Relaxed structures: F-43m ZnSe(110) on Fm-3m K2Te(110)

2 cells of ZnSe(110) on 1 of K2Te(110), with [001] along [1-10]; the film is strained by +1.9% and +1.9% in the plane and −1.2% along its normal. The learned potential PET-MAD placed the film on the substrate, for up to three pairs of terminations. DFT then relaxed up to 6 Å on each side of the interface, with the rest of the substrate held and the rest of the film rigid, and the same atoms of each slab alone.

The interface (14 K, 20 Se, 7 Te and 20 Zn atoms), relaxed in r2SCAN+rVV10:
61
Lattice="5.7496 0 0 0 8.1311 0 0 0 51.2" pbc="T T F"
K 2.869 1.867 6.712
K 2.871 6.262 6.708
Te 5.744 8.13 6.778
Te 2.869 4.066 9.449
K 5.747 2.044 9.544
K 5.747 6.087 9.547
Te 0 0 12.372
K 2.875 2.033 12.372
K 2.875 6.098 12.372
K 0 2.033 15.247
Te 2.875 4.066 15.247
K 0 6.098 15.247
Te 0 0 18.122
K 2.875 2.033 18.122
K 2.875 6.098 18.122
Te 2.888 4.076 20.948
K 0.011 2.074 20.964
K 0.017 6.093 20.984
K 2.893 1.947 23.735
Te 5.7 0.025 23.797
K 2.918 6.103 23.797
Zn 0.516 0.216 26.441
Se 1.876 2.3 26.626
Se 1.912 6.32 26.691
Zn 0.791 4.314 27.245
Se 4.783 0.245 28.488
Zn 3.311 2.201 28.589
Zn 3.337 6.408 28.638
Se 4.663 4.299 28.687
Zn 0.426 0.246 30.538
Se 1.862 2.261 30.58
Zn 0.468 4.301 30.612
Se 1.853 6.352 30.596
Se 4.734 0.241 32.548
Zn 3.323 2.274 32.548
Se 4.734 4.306 32.548
Zn 3.323 6.34 32.548
Zn 0.448 0.241 34.52
Se 1.86 2.274 34.52
Zn 0.448 4.307 34.52
Se 1.86 6.339 34.52
Se 4.734 0.241 36.492
Zn 3.323 2.274 36.492
Se 4.734 4.306 36.492
Zn 3.323 6.34 36.492
Zn 0.448 0.241 38.465
Se 1.86 2.274 38.464
Zn 0.448 4.307 38.465
Se 1.86 6.339 38.464
Se 4.749 0.246 40.448
Zn 3.332 2.28 40.413
Se 4.749 4.312 40.448
Zn 3.332 6.346 40.413
Se 1.856 2.283 42.395
Se 1.856 6.349 42.395
Zn 0.443 0.251 42.474
Zn 0.443 4.317 42.474
Zn 3.738 2.284 43.887
Zn 3.738 6.35 43.887
Se 4.843 0.251 44.499
Se 4.843 4.317 44.499

The strained slab of F-43m ZnSe(110) alone (20 Se and 20 Zn atoms), relaxed in r2SCAN+rVV10:
40
Lattice="5.7496 0 0 0 8.1311 0 0 0 32" pbc="T T F"
Se 1.974 2.282 7.007
Se 1.974 6.349 7.006
Zn 0.869 0.25 7.619
Zn 0.871 4.316 7.618
Zn 3.324 2.282 9.032
Zn 3.324 6.347 9.032
Se 4.737 0.248 9.114
Se 4.739 4.314 9.113
Zn 0.464 0.245 11.093
Se 1.882 2.276 11.059
Zn 0.465 4.311 11.094
Se 1.883 6.343 11.059
Se 4.74 0.239 13.042
Zn 3.328 2.272 13.043
Se 4.74 4.304 13.042
Zn 3.328 6.337 13.043
Zn 0.453 0.239 15.015
Se 1.865 2.272 15.014
Zn 0.453 4.305 15.015
Se 1.865 6.337 15.014
Se 4.74 0.239 16.987
Zn 3.328 2.272 16.987
Se 4.74 4.304 16.987
Zn 3.328 6.337 16.987
Zn 0.453 0.239 18.959
Se 1.865 2.272 18.959
Zn 0.453 4.305 18.959
Se 1.865 6.337 18.959
Se 4.754 0.244 20.942
Zn 3.337 2.278 20.908
Se 4.754 4.31 20.942
Zn 3.337 6.344 20.908
Se 1.861 2.281 22.889
Se 1.861 6.346 22.889
Zn 0.448 0.249 22.968
Zn 0.448 4.315 22.968
Zn 3.743 2.282 24.382
Zn 3.743 6.348 24.382
Se 4.848 0.249 24.994
Se 4.848 4.315 24.994
